Relaxed structures: P4/nmm BiOF(001) on Pm-3m SrTiO3(100)

1 cell of BiOF(001) on 1 of SrTiO3(100), with [010] along [010]; the film is strained by +4.6% and +4.6% in the plane and −5.0% along its normal. The learned potential PET-MAD placed the film on the substrate, for up to three pairs of terminations. DFT then relaxed up to 6 Å on each side of the interface, with the rest of the substrate held and the rest of the film rigid, and the same atoms of each slab alone.

The interface (6 Bi, 6 F, 21 O, 5 Sr and 5 Ti atoms), relaxed in r2SCAN+rVV10:
43
Lattice="3.902 0 0 0 3.902 0 0 0 50.4" pbc="T T F"
O 1.948 1.948 7.56
Sr 0.004 0.002 7.769
O 3.901 1.949 9.506
Ti 1.952 1.952 9.461
O 1.95 3.9 9.505
Sr 0.002 0.001 11.514
O 1.95 1.949 11.472
O 1.951 0 13.407
O 0 1.951 13.407
Ti 1.951 1.951 13.407
Sr 0 0 15.358
O 1.951 1.951 15.358
O 1.951 0 17.309
O 0 1.951 17.309
Ti 1.951 1.951 17.309
Sr 0 0 19.26
O 1.951 1.951 19.26
O 1.96 0.008 21.203
Ti 1.928 1.931 21.195
O 0.009 1.958 21.203
O 1.968 1.966 23.153
Sr 3.872 3.872 23.207
Ti 1.885 1.885 25.041
O 1.983 0.03 25.089
O 0.031 1.982 25.089
F 2.001 2 27.028
Bi 3.807 3.8 27.635
O 3.874 1.922 28.866
O 1.927 3.869 28.866
Bi 1.835 1.829 30.091
F 0.157 0.153 30.97
F 1.948 1.94 32.704
Bi 0.006 3.892 33.562
O 0.004 1.94 34.784
O 1.955 3.892 34.786
Bi 1.956 1.944 36.006
F 3.901 3.886 36.867
F 2.149 1.738 38.576
Bi 3.764 0.133 39.483
O 1.921 0.013 40.712
O 3.882 1.974 40.71
Bi 1.729 2.165 41.978
F 0.258 3.635 42.848

The strained slab of P4/nmm BiOF(001) alone (6 Bi, 6 F and 6 O atoms), relaxed in r2SCAN+rVV10:
18
Lattice="3.902 0 0 0 3.902 0 0 0 30.24" pbc="T T F"
F 2.202 2.191 7.073
Bi 3.675 3.665 7.928
O 3.872 1.921 9.188
O 1.93 3.863 9.187
Bi 1.801 1.792 10.42
F 0.194 0.183 11.314
F 1.943 1.931 13.042
Bi 0.001 3.883 13.899
O 3.901 1.93 15.122
O 1.95 3.882 15.123
Bi 1.951 1.934 16.343
F 3.896 3.877 17.204
F 2.144 1.728 18.913
Bi 3.759 0.124 19.82
O 1.916 0.003 21.049
O 3.877 1.964 21.047
Bi 1.724 2.156 22.315
F 0.252 3.625 23.185

The interface (6 Bi, 6 F, 21 O, 5 Sr and 5 Ti atoms), relaxed in r2SCAN+rVV10:
43
Lattice="3.902 0 0 0 3.902 0 0 0 50.4" pbc="T T F"
O 1.989 0.035 7.352
Ti 1.89 1.905 7.446
O 0.046 1.979 7.358
Sr 3.867 3.886 9.186
O 1.97 1.957 9.287
O 1.979 0.001 11.238
O 0.022 1.952 11.237
Ti 1.908 1.948 11.254
Sr 0 0 13.176
O 1.951 1.951 13.176
O 1.951 0 15.127
O 0 1.951 15.127
Ti 1.951 1.951 15.127
Sr 0 0 17.078
O 1.951 1.951 17.078
O 1.951 0 19.029
O 0 1.951 19.029
Ti 1.951 1.951 19.029
Sr 3.899 3.901 20.936
O 1.952 1.95 20.972
O 3.901 1.946 22.916
O 1.947 3.899 22.916
Ti 1.943 1.951 22.963
Sr 3.894 3.9 24.661
O 1.955 1.951 24.902
F 0.153 0.154 27.011
Bi 1.895 1.893 27.752
O 1.976 0.025 28.977
O 0.027 1.972 28.977
Bi 3.833 3.828 30.208
F 2.183 2.181 31.119
F 0.044 0.042 32.823
Bi 2.004 1.994 33.681
O 2.002 0.042 34.903
O 0.051 1.993 34.904
Bi 0.052 0.045 36.125
F 1.997 1.988 36.985
F 0.245 3.741 38.695
Bi 1.86 2.137 39.602
O 1.978 0.075 40.829
O 0.017 2.017 40.831
Bi 3.728 0.267 42.096
F 2.256 1.736 42.967
